Relaxed structures from a DFT study of C on Si's site at the 30° Shockley partial in Si (Fd-3m)

They can include metastable forms and reference structures, such as a clean host or a free molecule. Learned potentials proposed many of the starting structures, and made any amorphous part.

The defect in the dipole's cell (CSi575), relaxed in r2SCAN:
576
Lattice="20.5541 -18.8822 0.9265 19.5229 18.8822 -0.7957 0 0 15.3992" pbc="T T T"
Si 11.992 9.033 -0.321
Si 27.571 9.819 -0.265
Si 16.502 5.89 -0.152
Si 25.389 6.667 -0.173
Si 25.366 9.016 -0.184
Si 14.232 9.815 -0.205
Si 14.256 12.184 -0.184
Si 16.555 3.533 -0.087
Si 23.24 3.529 -0.071
Si 23.179 5.881 -0.124
Si 18.729 6.667 -0.124
Si 18.708 9.024 -0.139
Si 20.933 9.805 -0.135
Si 20.94 12.162 -0.106
Si 23.16 12.946 -0.132
Si 16.5 12.955 -0.118
Si 23.192 15.303 -0.065
Si 21.029 2.74 -0.048
Si 29.999 3.45 0.005
Si 16.555 15.315 -0.045
Si 18.798 16.107 -0.018
Si 12.38 -0.41 0.14
Si 18.916 -0.398 0.08
Si 14.553 0.39 0.066
Si 21.121 0.386 0.058
Si 12.423 -2.779 0.266
Si 25.765 -2.74 0.251
Si 28.089 -6.651 0.4
Si 10.289 -6.035 0.436
Si 10.284 -3.727 0.436
Si 30.325 -3.432 0.434
Si 30.323 -5.826 0.501
Si 8.051 -6.731 0.554
Si 5.877 -2.777 0.672
Si 32.567 -2.654 0.83
Si 5.949 -0.395 0.85
Si 3.784 0.407 0.941
Si 39.548 -0.407 1.067
Si 37.359 0.4 1.118
Si 4.055 2.763 1.164
Si 6.326 3.53 1.243
Si 32.776 -0.278 1.257
Si 6.373 5.895 1.319
Si 32.78 3.511 1.496
Si 33.065 5.872 1.492
Si 8.624 6.65 1.517
Si 28.706 6.725 1.607
Si 28.69 9.059 1.633
Si 10.875 9.846 1.575
Si 9.184 -0.625 1.717
Si 10.949 2.695 1.68
C 30.901 2.889 1.689
Si 13.136 5.881 1.679
Si 26.514 5.892 1.737
Si 15.357 9.034 1.734
Si 13.174 3.517 1.761
Si 26.553 3.538 1.792
Si 19.847 5.88 1.81
Si 15.368 6.67 1.757
Si 22.064 6.662 1.801
Si 22.041 9.015 1.787
Si 17.59 9.81 1.782
Si 24.257 9.796 1.75
Si 24.256 12.145 1.775
Si 17.606 12.171 1.81
Si 19.837 12.953 1.829
Si 28.901 -0.277 1.914
Si 24.475 0.389 1.933
Si 17.686 2.745 1.862
Si 24.354 2.743 1.856
Si 19.906 3.526 1.867
Si 19.884 15.31 1.9
Si 22.11 16.105 1.884
Si 15.599 -0.399 2.041
Si 22.272 -0.403 1.973
Si 11.245 0.368 2.037
Si 17.805 0.392 2.002
Si 17.943 -16.113 2.1
Si 20.173 -15.317 2.081
Si 20.176 -3.542 2.111
Si 15.727 -2.753 2.128
Si 22.395 -2.756 2.115
Si 30.892 0.953 2.147
Si 20.234 -12.96 2.153
Si 15.771 -12.212 2.21
Si 22.466 -12.174 2.168
Si 15.794 -9.847 2.232
Si 22.489 -9.812 2.197
Si 18.016 -9.049 2.194
Si 24.724 -9.027 2.243
Si 18.006 -6.69 2.18
Si 24.723 -6.659 2.22
Si 13.572 -5.905 2.244
Si 20.226 -5.9 2.169
Si 13.528 -3.552 2.193
Si 26.937 -3.479 2.216
Si 26.958 -5.856 2.297
Si 9.169 -2.885 2.328
Si 29.173 -2.63 2.29
Si 29.2 -9.848 2.4
Si 11.388 -9.061 2.351
Si 11.376 -6.724 2.373
Si 31.45 -6.652 2.457
Si 6.945 -5.963 2.501
Si 6.962 -3.623 2.547
Si 33.695 -5.885 2.65
Si 33.731 -3.513 2.723
Si 7.253 0.364 2.698
Si 36.005 -2.768 2.811
Si 2.711 -0.407 2.86
Si 0.519 0.398 2.912
Si 36.276 -0.414 3.028
Si 34.11 0.387 3.114
Si 7.473 2.706 3.151
Si 34.103 2.764 3.29
Si 29.954 3.621 3.296
Si 32.024 6.724 3.425
Si 9.745 3.434 3.536
Si 9.751 5.827 3.476
Si 29.819 5.948 3.486
Si 11.992 9.034 3.529
Si 11.987 6.652 3.576
Si 14.229 9.823 3.645
Si 27.586 9.803 3.587
Si 14.32 2.737 3.728
Si 27.747 2.776 3.661
Si 16.496 5.885 3.699
Si 23.189 5.881 3.722
Si 18.724 6.665 3.727
Si 25.401 6.67 3.669
Si 18.708 9.023 3.71
Si 25.372 9.02 3.664
Si 20.933 9.806 3.715
Si 14.248 12.196 3.666
Si 20.946 12.163 3.742
Si 23.169 12.948 3.717
Si 16.493 12.958 3.737
Si 27.702 0.417 3.804
Si 21.035 2.742 3.803
Si 16.548 3.527 3.767
Si 23.244 3.527 3.777
Si 16.54 15.318 3.813
Si 23.214 15.306 3.78
Si 18.781 16.107 3.838
Si 18.96 -0.395 3.918
Si 25.533 -0.392 3.899
Si 14.44 0.387 3.948
Si 21.165 0.389 3.897
Si 21.26 -16.115 3.997
Si 16.812 -15.315 4.019
Si 23.506 -15.322 4.022
Si 19.059 -2.75 4.026
Si 12.226 -0.428 4.047
Si 16.9 -12.964 4.112
Si 23.57 -12.962 4.096
Si 19.123 -12.177 4.084
Si 19.138 -9.82 4.113
Si 21.364 -9.034 4.117
Si 21.351 -6.677 4.101
Si 16.903 -5.893 4.105
Si 23.578 -5.894 4.128
Si 16.851 -3.54 4.052
Si 23.532 -3.537 4.061
Si 12.416 -2.775 4.124
Si 25.753 -2.736 4.1
Si 25.814 -12.185 4.16
Si 12.508 -9.83 4.247
Si 25.843 -9.816 4.181
Si 14.711 -9.032 4.165
Si 14.694 -6.682 4.156
Si 28.096 -6.651 4.247
Si 28.083 -9.033 4.296
Si 10.245 -5.916 4.295
Si 30.332 -5.831 4.342
Si 10.225 -3.555 4.301
Si 30.354 -3.44 4.276
Si 8.049 -6.731 4.41
Si 5.918 -2.797 4.515
Si 6.129 -0.433 4.637
Si 30.943 0.678 4.636
Si 32.629 -2.726 4.658
Si 3.92 0.389 4.745
Si 32.96 -0.392 4.999
Si 39.478 -0.406 4.955
Si 37.28 0.395 5.017
Si 4.074 2.755 5.002
Si 6.339 3.519 5.077
Si 6.381 5.889 5.159
Si 30.936 2.905 5.319
Si 33.137 3.621 5.275
Si 33.138 5.956 5.327
Si 8.628 6.649 5.361
Si 10.873 9.847 5.426
Si 10.921 2.681 5.546
Si 13.127 5.871 5.532
Si 28.724 6.658 5.471
Si 28.705 9.011 5.484
Si 29.007 -0.325 5.645
Si 13.16 3.502 5.617
Si 26.606 3.544 5.604
Si 26.514 5.89 5.587
Si 15.362 6.664 5.607
Si 22.068 6.661 5.646
Si 15.355 9.029 5.581
Si 22.041 9.014 5.636
Si 17.59 9.805 5.631
Si 24.258 9.792 5.6
Si 24.252 12.141 5.63
Si 17.69 2.746 5.71
Si 24.392 2.747 5.691
Si 19.908 3.527 5.716
Si 19.85 5.881 5.657
Si 17.61 12.166 5.657
Si 19.841 12.951 5.675
Si 19.891 15.309 5.742
Si 22.12 16.105 5.724
Si 15.634 -0.401 5.846
Si 17.831 0.393 5.823
Si 24.459 0.394 5.825
Si 17.901 -16.116 5.937
Si 20.144 -15.32 5.925
Si 22.26 -0.398 5.851
Si 20.223 -12.963 6.002
Si 22.456 -12.175 6.019
Si 22.483 -9.814 6.046
Si 18.038 -9.024 6.045
Si 18.016 -6.671 6.033
Si 20.234 -5.889 6.021
Si 13.535 -3.558 6.041
Si 20.181 -3.534 5.963
Si 15.732 -2.755 5.969
Si 22.399 -2.75 5.967
Si 11.089 0.348 5.988
Si 15.823 -12.151 6.054
Si 15.823 -9.804 6.082
Si 24.719 -9.03 6.093
Si 24.719 -6.665 6.068
Si 13.576 -5.912 6.086
Si 26.955 -5.868 6.141
Si 26.93 -3.496 6.057
Si 29.167 -2.663 6.117
Si 29.2 -9.849 6.248
Si 11.39 -9.073 6.176
Si 11.379 -6.735 6.174
Si 31.444 -6.651 6.311
Si 9.143 -2.876 6.308
Si 6.94 -5.967 6.358
Si 6.944 -3.628 6.428
Si 33.689 -5.893 6.516
Si 33.729 -3.525 6.602
Si 35.99 -2.764 6.676
Si 2.769 -0.406 6.655
Si 0.574 0.397 6.719
Si 7.087 0.391 6.652
Si 36.13 -0.399 6.928
Si 9.14 -0.622 6.962
Si 33.918 0.424 7.029
Si 7.44 2.723 7.023
Si 34.148 2.782 7.185
Si 9.742 5.832 7.33
Si 32.034 6.717 7.278
Si 9.727 3.442 7.392
Si 29.858 3.554 7.37
Si 29.837 5.904 7.389
Si 11.982 6.652 7.427
Si 11.991 9.032 7.378
Si 27.585 9.789 7.424
Si 16.503 5.891 7.548
Si 25.396 6.662 7.52
Si 25.372 9.01 7.512
Si 14.232 9.812 7.495
Si 14.257 12.18 7.515
Si 27.873 0.426 7.61
Si 14.336 2.738 7.575
Si 21.044 2.741 7.646
Si 27.675 2.77 7.552
Si 16.558 3.534 7.616
Si 23.261 3.527 7.616
Si 23.185 5.878 7.571
Si 18.731 6.667 7.577
Si 18.709 9.024 7.561
Si 20.935 9.804 7.567
Si 20.94 12.161 7.595
Si 23.161 12.944 7.569
Si 16.5 12.953 7.582
Si 23.191 15.302 7.635
Si 25.656 -0.39 7.721
Si 16.556 15.313 7.656
Si 18.798 16.106 7.682
Si 21.262 -16.116 7.832
Si 12.38 -0.412 7.84
Si 18.922 -0.396 7.779
Si 14.553 0.389 7.767
Si 21.129 0.388 7.756
Si 16.848 -15.319 7.905
Si 23.509 -15.325 7.857
Si 23.572 -12.965 7.938
Si 19.124 -12.175 7.939
Si 16.844 -3.536 7.904
Si 23.539 -3.532 7.909
Si 19.053 -2.749 7.877
Si 25.766 -2.74 7.946
Si 16.901 -12.96 7.967
Si 25.817 -12.194 8.004
Si 19.144 -9.817 7.965
Si 25.842 -9.823 8.028
Si 14.709 -9.032 8.018
Si 21.368 -9.032 7.969
Si 14.684 -6.682 8.01
Si 21.357 -6.673 7.951
Si 16.895 -5.89 7.957
Si 23.584 -5.89 7.977
Si 12.423 -2.781 7.966
Si 12.496 -9.82 8.098
Si 28.081 -9.038 8.144
Si 28.088 -6.655 8.097
Si 10.29 -6.04 8.137
Si 10.285 -3.73 8.137
Si 30.329 -3.434 8.132
Si 8.057 -6.753 8.249
Si 30.322 -5.828 8.196
Si 5.877 -2.781 8.374
Si 32.597 -2.712 8.527
Si 5.948 -0.397 8.55
Si 3.782 0.406 8.639
Si 39.539 -0.408 8.764
Si 37.346 0.397 8.814
Si 4.044 2.763 8.862
Si 6.318 3.53 8.943
Si 32.812 -0.371 8.979
Si 6.37 5.895 9.018
Si 33.11 3.61 9.152
Si 33.132 5.947 9.189
Si 8.621 6.649 9.216
Si 28.71 6.702 9.321
Si 28.696 9.04 9.338
Si 10.873 9.845 9.275
Si 9.183 -0.627 9.418
Si 10.948 2.694 9.38
Si 30.905 2.881 9.377
Si 13.136 5.882 9.379
Si 26.513 5.892 9.439
Si 15.356 9.035 9.436
Si 24.264 9.79 9.45
Si 13.174 3.517 9.461
Si 26.567 3.542 9.491
Si 19.853 5.879 9.51
Si 15.368 6.671 9.458
Si 22.073 6.658 9.5
Si 22.046 9.011 9.487
Si 17.59 9.81 9.482
Si 24.259 12.14 9.474
Si 17.606 12.17 9.511
Si 19.836 12.952 9.528
Si 28.837 -0.372 9.633
Si 24.491 0.391 9.631
Si 17.698 2.746 9.562
Si 24.369 2.744 9.553
Si 19.923 3.525 9.568
Si 19.883 15.31 9.601
Si 22.109 16.105 9.584
Si 15.601 -0.398 9.74
Si 22.283 -0.399 9.671
Si 11.244 0.367 9.737
Si 17.808 0.393 9.701
Si 17.953 -16.117 9.801
Si 20.177 -15.321 9.781
Si 20.182 -3.534 9.81
Si 15.729 -2.753 9.827
Si 22.401 -2.752 9.813
Si 20.232 -12.964 9.853
Si 15.819 -12.157 9.91
Si 22.463 -12.18 9.868
Si 15.822 -9.808 9.932
Si 22.484 -9.819 9.896
Si 18.038 -9.026 9.893
Si 24.717 -9.039 9.942
Si 18.017 -6.672 9.879
Si 24.709 -6.677 9.919
Si 13.572 -5.907 9.944
Si 20.235 -5.889 9.868
Si 13.53 -3.553 9.893
Si 26.905 -3.523 9.913
Si 26.94 -5.887 9.996
Si 9.17 -2.888 10.028
Si 29.128 -2.699 9.991
Si 30.893 0.622 9.98
Si 29.197 -9.849 10.099
Si 11.391 -9.069 10.053
Si 11.378 -6.73 10.073
Si 31.448 -6.654 10.157
Si 6.953 -5.98 10.199
Si 6.965 -3.635 10.245
Si 33.698 -5.903 10.358
Si 33.742 -3.54 10.433
Si 7.252 0.364 10.397
Si 36.009 -2.773 10.515
Si 2.709 -0.407 10.558
Si 0.517 0.398 10.609
Si 36.283 -0.419 10.736
Si 34.12 0.383 10.827
Si 7.47 2.706 10.849
Si 34.188 2.761 11.026
Si 32.028 6.711 11.136
Si 9.743 3.435 11.234
Si 9.75 5.827 11.175
Si 11.991 9.035 11.23
Si 29.81 3.695 11.326
Si 29.794 6.003 11.263
Si 11.986 6.652 11.276
Si 27.596 9.784 11.3
Si 14.322 2.737 11.426
Si 27.667 2.765 11.424
Si 16.498 5.885 11.398
Si 23.195 5.878 11.426
Si 18.726 6.664 11.425
Si 25.407 6.666 11.377
Si 18.709 9.022 11.408
Si 25.377 9.016 11.368
Si 14.228 9.822 11.35
Si 20.935 9.804 11.413
Si 14.248 12.195 11.377
Si 20.947 12.162 11.441
Si 23.17 12.946 11.414
Si 16.493 12.957 11.439
Si 27.699 0.398 11.532
Si 21.054 2.743 11.508
Si 16.551 3.527 11.464
Si 23.272 3.525 11.49
Si 16.542 15.316 11.518
Si 23.215 15.305 11.478
Si 18.782 16.108 11.54
Si 18.963 -0.394 11.617
Si 25.528 -0.4 11.608
Si 14.441 0.386 11.647
Si 21.17 0.389 11.595
Si 21.25 -16.116 11.707
Si 23.499 -15.324 11.727
Si 19.061 -2.748 11.726
Si 12.227 -0.429 11.746
Si 16.869 -15.316 11.753
Si 16.91 -12.96 11.818
Si 23.566 -12.964 11.797
Si 19.13 -12.174 11.788
Si 19.142 -9.817 11.816
Si 21.366 -9.034 11.818
Si 21.35 -6.677 11.802
Si 16.905 -5.892 11.806
Si 23.576 -5.898 11.829
Si 16.853 -3.539 11.752
Si 23.527 -3.541 11.762
Si 12.416 -2.776 11.823
Si 25.746 -2.746 11.8
Si 25.811 -12.188 11.861
Si 25.839 -9.82 11.882
Si 14.713 -9.031 11.868
Si 14.695 -6.681 11.857
Si 28.091 -6.658 11.948
Si 12.51 -9.839 11.95
Si 28.08 -9.039 11.997
Si 10.247 -5.919 11.995
Si 30.329 -5.837 12.044
Si 10.225 -3.557 12
Si 30.342 -3.449 11.979
Si 8.053 -6.745 12.114
Si 5.919 -2.799 12.21
Si 6.128 -0.435 12.334
Si 32.625 -2.734 12.353
Si 3.92 0.389 12.443
Si 30.939 0.621 12.441
Si 32.984 -0.409 12.723
Si 39.487 -0.406 12.656
Si 37.294 0.397 12.719
Si 4.075 2.754 12.703
Si 6.339 3.52 12.777
Si 6.381 5.889 12.86
Si 33.121 3.603 12.977
Si 33.132 5.942 13.04
Si 8.628 6.649 13.062
Si 10.873 9.849 13.127
Si 10.921 2.681 13.243
Si 30.935 2.845 13.214
Si 13.127 5.871 13.231
Si 28.724 6.667 13.246
Si 28.704 9.019 13.226
Si 13.16 3.502 13.313
Si 26.514 5.892 13.303
Si 15.362 6.663 13.306
Si 22.068 6.661 13.346
Si 15.355 9.027 13.282
Si 22.041 9.014 13.335
Si 17.591 9.805 13.33
Si 24.257 9.793 13.3
Si 24.252 12.142 13.329
Si 28.985 -0.359 13.385
Si 17.691 2.746 13.407
Si 24.397 2.746 13.433
Si 19.91 3.527 13.413
Si 26.613 3.545 13.376
Si 19.85 5.881 13.357
Si 17.611 12.165 13.357
Si 19.842 12.951 13.374
Si 19.892 15.309 13.442
Si 22.121 16.105 13.423
Si 15.634 -0.401 13.545
Si 17.831 0.393 13.521
Si 24.451 0.391 13.531
Si 22.253 -0.4 13.553
Si 17.903 -16.116 13.684
Si 20.145 -15.321 13.652
Si 20.222 -12.964 13.71
Si 22.455 -12.177 13.723
Si 22.481 -9.816 13.748
Si 18.036 -9.028 13.746
Si 18.014 -6.674 13.734
Si 20.232 -5.891 13.722
Si 13.535 -3.558 13.741
Si 20.18 -3.536 13.665
Si 15.732 -2.755 13.669
Si 22.397 -2.752 13.67
Si 11.089 0.349 13.686
Si 15.817 -12.159 13.757
Si 15.82 -9.81 13.783
Si 24.716 -9.034 13.795
Si 24.713 -6.671 13.77
Si 13.576 -5.912 13.787
Si 26.948 -5.878 13.843
Si 26.916 -3.51 13.759
Si 29.15 -2.688 13.825
Si 29.2 -9.848 13.949
Si 11.389 -9.073 13.879
Si 11.379 -6.736 13.874
Si 31.444 -6.648 14.014
Si 9.143 -2.875 14.006
Si 6.939 -5.964 14.054
Si 6.943 -3.626 14.124
Si 33.685 -5.879 14.224
Si 33.716 -3.502 14.313
Si 7.087 0.391 14.35
Si 35.986 -2.759 14.376
Si 2.774 -0.406 14.356
Si 0.581 0.398 14.421
Si 36.156 -0.397 14.631
Si 9.14 -0.622 14.66
Si 33.953 0.425 14.727
Si 7.443 2.723 14.721
Si 34.047 2.784 14.94
Si 9.744 5.832 15.029
Si 32.024 6.717 14.986
Si 9.73 3.443 15.091
Si 29.862 5.834 15.144
Si 11.983 6.652 15.126
Si 27.845 0.419 15.322
Si 14.334 2.738 15.273
Si 27.743 2.764 15.315
Si 25.635 -0.395 15.427
Si 21.275 -16.115 15.543
Si 16.782 -15.323 15.641
Si 23.519 -15.324 15.563
Si 23.576 -12.964 15.64
Si 19.115 -12.18 15.643
Si 16.842 -3.539 15.604
Si 23.538 -3.534 15.612
Si 19.05 -2.752 15.577
Si 16.889 -12.97 15.674
Si 25.82 -12.191 15.705
Si 19.137 -9.823 15.667
Si 25.844 -9.821 15.729
Si 14.704 -9.038 15.718
Si 21.364 -9.035 15.67
Si 14.683 -6.687 15.711
Si 21.354 -6.676 15.653
Si 16.892 -5.894 15.658
Si 23.582 -5.891 15.679
Si 12.493 -9.82 15.8
Si 28.082 -9.035 15.846
